Relaxed structures from a DFT study of these cases:
- Ir (Fm-3m)
- pseudomorphic Ir on monolayer WSe2

They can include metastable forms and reference structures, such as a clean host or a free molecule. Learned potentials proposed many of the starting structures, and made any amorphous part.

Whole layers (IrSe2W), relaxed in r2SCAN+rVV10:
4
Lattice="3.2994 0 0 1.6497 2.8574 0 0 0 25.3" pbc="T T F"
Se 1.65 0.953 1.955
W 0 0 3.6
Se 1.65 0.953 5.349
Ir 3.299 1.905 7.04

Whole layers (IrSe2W, net moment 0.9 μB), relaxed in r2SCAN+rVV10:
4
Lattice="3.2994 0 0 1.6497 2.8574 0 0 0 25.3" pbc="T T F"
Se 1.65 0.954 2.055
W 3.299 0.001 3.72
Se 1.65 0.953 5.377
Ir 1.65 0.95 7.671

Whole layers (IrSe2W), relaxed in r2SCAN+rVV10:
4
Lattice="3.2994 0 0 1.6497 2.8574 0 0 0 25.3" pbc="T T F"
Se 1.444 0.834 2.108
W 4.743 2.738 3.763
Se 1.444 0.833 5.464
Ir 4.743 2.738 6.868

Whole layers (IrSe2W, net moment 0.6 μB), relaxed in PBEsol:
4
Lattice="3.2707 0 0 1.6354 2.8325 0 0 0 25.0799" pbc="T T F"
Se 1.635 0.944 2.012
W 0 0 3.688
Se 1.635 0.944 5.355
Ir 1.635 0.944 7.628

Whole layers (IrSe2W, net moment 0.7 μB), relaxed in rev-vdW-DF2:
4
Lattice="3.3045 0 0 1.6523 2.8618 0 0 0 25.3392" pbc="T T F"
Se 1.652 0.954 2.04
W 0 0 3.723
Se 1.652 0.954 5.399
Ir 1.652 0.953 7.704

Whole layers (Ir2Se2W, net moment 1.9 μB), relaxed in r2SCAN+rVV10:
5
Lattice="3.2994 0 0 1.6497 2.8574 0 0 0 25.3" pbc="T T F"
Se 1.65 0.476 1.732
W 1.65 2.382 3.391
Se 1.65 0.507 5.099
Ir 3.299 0.713 7.41
Ir 3.299 2.591 8.975

Whole layers (Ir2Se2W, net moment 1.7 μB), relaxed in r2SCAN+rVV10:
5
Lattice="3.2994 0 0 1.6497 2.8574 0 0 0 25.3" pbc="T T F"
Se 1.65 1.221 1.809
W 3.299 0.271 3.466
Se 1.65 1.255 5.177
Ir 3.299 1.511 7.398
Ir 1.65 2.409 8.994

Whole layers (Ir2Se2W, net moment 2.2 μB), relaxed in r2SCAN+rVV10:
5
Lattice="3.2994 0 0 1.6497 2.8574 0 0 0 25.3" pbc="T T F"
Se 1.65 0.188 1.722
W 1.65 2.093 3.387
Se 1.65 0.188 5.061
Ir 1.65 0.195 7.524
Ir 1.65 2.098 9.15

Whole layers (Ir2Se2W, net moment 2 μB), relaxed in r2SCAN+rVV10:
5
Lattice="3.2994 0 0 1.6497 2.8574 0 0 0 25.3" pbc="T T F"
Se 1.157 1.43 1.766
W 2.807 0.478 3.429
Se 1.157 1.43 5.106
Ir 1.151 1.426 7.566
Ir 2.801 2.379 9.197

Whole layers (Ir2Se2W, net moment 1.7 μB), relaxed in PBEsol:
5
Lattice="3.2707 0 0 1.6354 2.8325 0 0 0 25.0799" pbc="T T F"
Se 1.635 0.944 1.968
W 1.635 2.832 3.64
Se 1.635 0.944 5.326
Ir 1.635 0.943 7.775
Ir 3.271 1.888 9.444

Whole layers (Ir2Se2W, net moment 1.7 μB), relaxed in rev-vdW-DF2:
5
Lattice="3.3045 0 0 1.6523 2.8618 0 0 0 25.3392" pbc="T T F"
Se 1.652 0.954 1.996
W 0 0 3.675
Se 1.652 0.954 5.37
Ir 1.652 0.952 7.859
Ir 3.305 1.906 9.526

Whole layers (Ir3Se2W, net moment 3 μB), relaxed in r2SCAN+rVV10:
6
Lattice="3.2994 0 0 1.6497 2.8574 0 0 0 25.3" pbc="T T F"
Se 1.65 0.954 2.027
W 3.299 0.002 3.691
Se 1.65 0.954 5.366
Ir 1.65 0.951 7.87
Ir 3.299 1.901 9.558
Ir 1.65 2.855 11.159

Whole layers (Ir3Se2W, net moment 2.6 μB), relaxed in r2SCAN+rVV10:
6
Lattice="3.2994 0 0 1.6497 2.8574 0 0 0 25.3" pbc="T T F"
Se 1.65 0.947 2.025
W 1.65 2.852 3.688
Se 1.65 0.948 5.364
Ir 1.65 0.957 7.813
Ir 3.299 1.908 9.551
Ir 1.65 0.956 11.229

Whole layers (Ir3Se2W, net moment 2.6 μB), relaxed in r2SCAN+rVV10:
6
Lattice="3.2994 0 0 1.6497 2.8574 0 0 0 25.3" pbc="T T F"
Se 1.65 1.043 2.026
W 3.299 0.088 3.691
Se 1.65 1.037 5.369
Ir 1.65 0.786 7.82
Ir 1.65 2.769 9.546
Ir 1.65 0.941 11.217

Whole layers (Ir3Se2W, net moment 3 μB), relaxed in r2SCAN+rVV10:
6
Lattice="3.2994 0 0 1.6497 2.8574 0 0 0 25.3" pbc="T T F"
Se 1.65 0.954 2.02
W 3.299 0.001 3.685
Se 1.65 0.953 5.361
Ir 1.65 0.949 7.873
Ir 1.65 2.857 9.56
Ir 3.299 1.902 11.17

Whole layers (Ir3Se2W, net moment 2.9 μB), relaxed in r2SCAN+rVV10:
6
Lattice="3.2994 0 0 1.6497 2.8574 0 0 0 25.3" pbc="T T F"
Se 1.65 1.13 1.786
W 3.299 0.179 3.446
Se 1.65 1.149 5.145
Ir 3.299 1.59 7.482
Ir 1.65 2.502 9.113
Ir 1.65 0.622 10.726

Whole layers (Ir3Se2W, net moment 1.2 μB), relaxed in r2SCAN+rVV10:
6
Lattice="3.2994 0 0 1.6497 2.8574 0 0 0 25.3" pbc="T T F"
Se 1.65 1.129 1.838
W 3.299 0.179 3.495
Se 1.65 1.157 5.205
Ir 3.299 1.601 7.39
Ir 1.65 2.522 9.054
Ir 3.299 1.536 10.716

Whole layers (Ir3Se2W, net moment 2 μB), relaxed in r2SCAN+rVV10:
6
Lattice="3.2994 0 0 1.6497 2.8574 0 0 0 25.3" pbc="T T F"
Se 2.191 1.189 1.758
W 0.541 0.236 3.42
Se 2.2 1.194 5.098
Ir 2.582 1.418 7.519
Ir 4.134 2.314 9.227
Ir 2.374 1.298 10.895

Whole layers (Ir3Se2W, net moment 1.3 μB), relaxed in r2SCAN+rVV10:
6
Lattice="3.2994 0 0 1.6497 2.8574 0 0 0 25.3" pbc="T T F"
Se 1.65 1.288 1.875
W 3.299 0.338 3.532
Se 1.65 1.316 5.242
Ir 3.299 1.759 7.425
Ir 1.65 2.681 9.09
Ir 3.299 1.695 10.754

Whole layers (Ir3Se2W, net moment 1.7 μB), relaxed in r2SCAN+rVV10:
6
Lattice="3.2994 0 0 1.6497 2.8574 0 0 0 25.3" pbc="T T F"
Se 1.65 0.622 1.799
W 1.65 2.529 3.456
Se 1.65 0.654 5.164
Ir 3.299 0.504 7.333
Ir 3.299 2.456 9.011
Ir 3.299 0.589 10.678

Whole layers (Ir3Se2W, net moment 2 μB), relaxed in r2SCAN+rVV10:
6
Lattice="3.2994 0 0 1.6497 2.8574 0 0 0 25.3" pbc="T T F"
Se 1.153 0.78 1.724
W 4.45 2.684 3.387
Se 1.148 0.777 5.067
Ir 0.663 0.497 7.469
Ir 4.075 2.467 9.174
Ir 0.884 0.625 10.841

Whole layers (Ir3Se2W, net moment 2.9 μB), relaxed in r2SCAN+rVV10:
6
Lattice="3.2994 0 0 1.6497 2.8574 0 0 0 25.3" pbc="T T F"
Se 1.65 0.727 1.767
W 1.65 2.633 3.429
Se 1.65 0.747 5.124
Ir 3.299 0.74 7.488
Ir 3.299 2.69 9.123
Ir 1.65 1.722 10.731

Whole layers (Ir3Se2W, net moment 2.6 μB), relaxed in PBEsol:
6
Lattice="3.2707 0 0 1.6354 2.8325 0 0 0 25.0799" pbc="T T F"
Se 1.635 0.947 1.975
W 3.271 0.003 3.647
Se 1.635 0.947 5.33
Ir 1.635 0.94 7.806
Ir 3.271 1.883 9.504
Ir 1.635 2.828 11.13

Whole layers (Ir3Se2W, net moment 2.6 μB), relaxed in rev-vdW-DF2:
6
Lattice="3.3045 0 0 1.6523 2.8618 0 0 0 25.3392" pbc="T T F"
Se 1.652 0.956 2.005
W 3.305 0.002 3.686
Se 1.652 0.956 5.377
Ir 1.652 0.951 7.9
Ir 3.305 1.904 9.591
Ir 1.652 2.859 11.215
